Relaxed structures: In3AlSb4

In In3AlSb4, a fraction x of the Sb atoms was replaced by As. Every composition used one cell of 8 atoms with 4 of these sites, and the atoms and the lattice relaxed.

In3AlSb4 (Amm2), relaxed in r2SCAN (VASP):
{"group": "Amm2", "cell": {"a": 4.575, "b": 9.142, "c": 12.883}, "sites": [["Al", "2a", 0, 0, 0.4998], ["In", "2a", 0, 0, 0.0007], ["In", "4e", 0.5, 0.2488, 0.2499], ["Sb", "2b", 0.5, 0, 0.3833], ["Sb", "2b", 0.5, 0, 0.8749], ["Sb", "4d", 0, 0.2414, 0.6207]]}

In3AlSb4 (Amm2), relaxed in MS-PBEl (VASP):
{"group": "Amm2", "cell": {"a": 4.597, "b": 9.172, "c": 12.9}, "sites": [["Al", "2a", 0, 0, 0.4991], ["In", "2a", 0, 0, 0.0011], ["In", "4e", 0.5, 0.2497, 0.25], ["Sb", "2b", 0.5, 0, 0.3822], ["Sb", "2b", 0.5, 0, 0.8755], ["Sb", "4d", 0, 0.2414, 0.621]]}

In3AlSb3As (Pm), relaxed in r2SCAN (VASP):
{"group": "Pm", "cell": {"a": 7.739, "b": 4.506, "c": 7.781, "beta": 109.36}, "sites": [["Al", "1a", 0.5175, 0, 0.508], ["As", "1a", 0.8627, 0, 0.6198], ["In", "1a", 0.9934, 0, 0.9846], ["In", "1b", 0.4956, 0.5, 0.9975], ["In", "1b", 0.9918, 0.5, 0.5085], ["Sb", "1a", 0.3791, 0, 0.1408], ["Sb", "1b", 0.385, 0.5, 0.6157], ["Sb", "1b", 0.875, 0.5, 0.1252]]}

In3AlSb3As (Pm), relaxed in PBEsol (VASP):
{"group": "Pm", "cell": {"a": 7.698, "b": 4.49, "c": 7.745, "beta": 109.23}, "sites": [["Al", "1a", 0.5173, 0, 0.508], ["As", "1a", 0.8636, 0, 0.6198], ["In", "1a", 0.9932, 0, 0.9843], ["In", "1b", 0.4957, 0.5, 0.9973], ["In", "1b", 0.992, 0.5, 0.5087], ["Sb", "1a", 0.3785, 0, 0.1404], ["Sb", "1b", 0.3844, 0.5, 0.6158], ["Sb", "1b", 0.8753, 0.5, 0.1257]]}

In3AlSb3As (Pm), relaxed in MS-PBEl (VASP):
{"group": "Pm", "cell": {"a": 7.763, "b": 4.534, "c": 7.81, "beta": 109.31}, "sites": [["Al", "1a", 0.5159, 0, 0.5063], ["As", "1a", 0.8624, 0, 0.6203], ["In", "1a", 0.9936, 0, 0.9861], ["In", "1b", 0.4966, 0.5, 0.9973], ["In", "1b", 0.9922, 0.5, 0.5097], ["Sb", "1a", 0.3791, 0, 0.1382], ["Sb", "1b", 0.3843, 0.5, 0.6158], ["Sb", "1b", 0.8759, 0.5, 0.1263]]}

In3AlSb2As2 (Amm2), relaxed in PBEsol (VASP):
{"group": "Amm2", "cell": {"a": 4.379, "b": 8.826, "c": 12.406}, "sites": [["Al", "2a", 0, 0, 0.4906], ["As", "2b", 0.5, 0, 0.3839], ["As", "2b", 0.5, 0, 0.8744], ["In", "2a", 0, 0, 0.9931], ["In", "4e", 0.5, 0.2487, 0.2591], ["Sb", "4d", 0, 0.2408, 0.6199]]}

In3AlSb2As2 (Amm2), relaxed in MS-PBEl (VASP):
{"group": "Amm2", "cell": {"a": 4.401, "b": 8.907, "c": 12.537}, "sites": [["Al", "2a", 0, 0, 0.4913], ["As", "2b", 0.5, 0, 0.3838], ["As", "2b", 0.5, 0, 0.8741], ["In", "2a", 0, 0, 0.9931], ["In", "4e", 0.5, 0.2489, 0.259], ["Sb", "4d", 0, 0.2415, 0.6199]]}

In3AlSbAs3 (Amm2), relaxed in PBEsol (VASP):
{"group": "Amm2", "cell": {"a": 4.33, "b": 8.62, "c": 12.188}, "sites": [["Al", "2a", 0, 0, 0.5104], ["As", "2b", 0.5, 0, 0.875], ["As", "4d", 0, 0.2416, 0.6202], ["In", "2a", 0, 0, 0.9989], ["In", "4e", 0.5, 0.2425, 0.7455], ["Sb", "2b", 0.5, 0, 0.3842]]}

In3AlSbAs3 (Amm2), relaxed in MS-PBEl (VASP):
{"group": "Amm2", "cell": {"a": 4.361, "b": 8.69, "c": 12.278}, "sites": [["Al", "2a", 0, 0, 0.5093], ["As", "2b", 0.5, 0, 0.8753], ["As", "4d", 0, 0.2404, 0.6202], ["In", "2a", 0, 0, 0], ["In", "4e", 0.5, 0.2427, 0.7457], ["Sb", "2b", 0.5, 0, 0.3835]]}

In3AlAs4 (Amm2), relaxed in r2SCAN (VASP):
{"group": "Amm2", "cell": {"a": 4.245, "b": 8.487, "c": 11.974}, "sites": [["Al", "2a", 0, 0, 0.4999], ["As", "2b", 0.5, 0, 0.3855], ["As", "2b", 0.5, 0, 0.875], ["As", "4d", 0, 0.2391, 0.6195], ["In", "2a", 0, 0, 0.0008], ["In", "4e", 0.5, 0.2488, 0.2499]]}

In3AlAs4 (Amm2), relaxed in PBEsol (VASP):
{"group": "Amm2", "cell": {"a": 4.24, "b": 8.47, "c": 11.931}, "sites": [["Al", "2a", 0, 0, 0.4997], ["As", "2b", 0.5, 0, 0.3852], ["As", "2b", 0.5, 0, 0.875], ["As", "4d", 0, 0.2395, 0.6198], ["In", "2a", 0, 0, 0.0009], ["In", "4e", 0.5, 0.2487, 0.2499]]}

In3AlAs4 (Amm2), relaxed in MS-PBEl (VASP):
{"group": "Amm2", "cell": {"a": 4.266, "b": 8.543, "c": 12.047}, "sites": [["Al", "2a", 0, 0, 0.4997], ["As", "2b", 0.5, 0, 0.3849], ["As", "2b", 0.5, 0, 0.8751], ["As", "4d", 0, 0.2393, 0.6196], ["In", "2a", 0, 0, 0.001], ["In", "4e", 0.5, 0.2491, 0.2501]]}
